Relaxed surfaces of TaCNbSn (R-3m)

Miller indices refer to the conventional cell with roughly a = 3.1 Å, c = 45.5 Å. A slab's termination, or an adsorbate's site, needn't be the most stable one. Unless it was free, the lattice is the bulk crystal's, which may come from another functional.

A (0001) slab (2 C, 2 Nb, 2 Sn and 2 Ta atoms), relaxed in RPBE:
8
Lattice="3.2114 0 0 -1.6057 2.7811 0 0 0 26.9711" pbc="T T F"
Sn 0 0 7.216
Nb 0 1.854 9.801
C 0 0 11.041
Ta 1.606 0.927 12.244
Ta 0 1.854 14.727
C 0 0 15.93
Nb 1.606 0.927 17.17
Sn 0 0 19.756

A (0001) slab with H added as an adsorbate (8 C, 1 H, 8 Nb, 8 Sn and 8 Ta atoms), relaxed in RPBE with the first 16 atoms held:
33
Lattice="6.4228 0 0 -3.2114 5.5623 0 0 0 26.9711" pbc="T T F"
Sn 0 0 5.966
Sn 3.211 0 5.966
Sn -1.606 2.781 5.966
Sn 1.606 2.781 5.966
Nb 0 1.854 8.551
Nb 3.211 1.854 8.551
Nb -1.606 4.635 8.551
Nb 1.606 4.635 8.551
C 0 0 9.791
C 3.211 0 9.791
C -1.606 2.781 9.791
C 1.606 2.781 9.791
Ta 1.606 0.927 10.994
Ta 4.817 0.927 10.994
Ta 0 3.708 10.994
Ta 3.211 3.708 10.994
Ta -0.004 1.856 13.485
Ta 3.215 1.856 13.485
Ta -1.606 4.631 13.485
Ta 1.606 4.635 13.491
C 0.006 0.003 14.678
C 3.206 0.003 14.678
C -1.606 2.781 14.68
C 1.606 2.774 14.678
Nb 1.606 0.927 15.889
Nb 4.817 0.913 15.93
Nb 0.012 3.715 15.93
Nb 3.199 3.715 15.93
Sn -1.606 2.781 18.226
Sn 0.006 0.003 18.506
Sn 3.205 0.003 18.506
Sn 1.606 2.774 18.506
H -1.606 2.781 19.955

A (0001) slab with H added as an adsorbate (8 C, 1 H, 8 Nb, 8 Sn and 8 Ta atoms), relaxed in RPBE with the first 16 atoms held:
33
Lattice="6.4228 0 0 -3.2114 5.5623 0 0 0 26.9711" pbc="T T F"
Sn 0 0 5.966
Sn 3.211 0 5.966
Sn -1.606 2.781 5.966
Sn 1.606 2.781 5.966
Nb 0 1.854 8.551
Nb 3.211 1.854 8.551
Nb -1.606 4.635 8.551
Nb 1.606 4.635 8.551
C 0 0 9.791
C 3.211 0 9.791
C -1.606 2.781 9.791
C 1.606 2.781 9.791
Ta 1.606 0.927 10.994
Ta 4.817 0.927 10.994
Ta 0 3.708 10.994
Ta 3.211 3.708 10.994
Ta 0.001 1.855 13.485
Ta 3.207 1.855 13.485
Ta -1.607 4.634 13.495
Ta 1.604 4.631 13.485
C 3.215 0.002 14.681
C 6.419 0.006 14.679
C 1.596 2.775 14.683
C 4.82 2.775 14.679
Nb 1.614 0.921 15.928
Nb 4.809 0.923 15.89
Nb -0.001 3.718 15.928
Nb 3.206 3.705 15.921
Sn -1.601 2.797 18.385
Sn 1.602 2.779 18.435
Sn -3.196 5.558 18.385
Sn 3.325 0.065 18.68
H -1.936 4.445 19.525

A (0001) slab with H added as an adsorbate (8 C, 1 H, 8 Nb, 8 Sn and 8 Ta atoms), relaxed in RPBE with the first 16 atoms held:
33
Lattice="6.4228 0 0 -3.2114 5.5623 0 0 0 26.9711" pbc="T T F"
Sn 0 0 5.966
Sn 3.211 0 5.966
Sn -1.606 2.781 5.966
Sn 1.606 2.781 5.966
Nb 0 1.854 8.551
Nb 3.211 1.854 8.551
Nb -1.606 4.635 8.551
Nb 1.606 4.635 8.551
C 0 0 9.791
C 3.211 0 9.791
C -1.606 2.781 9.791
C 1.606 2.781 9.791
Ta 1.606 0.927 10.994
Ta 4.817 0.927 10.994
Ta 0 3.708 10.994
Ta 3.211 3.708 10.994
Ta 0 1.854 13.467
Ta 3.211 1.853 13.489
Ta -1.605 4.636 13.489
Ta 1.605 4.636 13.489
C 3.211 0 14.665
C 1.608 2.783 14.674
C 4.814 2.783 14.674
C 3.211 5.559 14.674
Nb 1.589 0.936 15.908
Nb 4.833 0.936 15.908
Nb 0 3.689 15.908
Nb 3.211 3.708 15.925
H 0 1.854 16.713
Sn 3.211 0 18.405
Sn 1.642 2.802 18.582
Sn 4.781 2.802 18.582
Sn 3.211 5.521 18.582
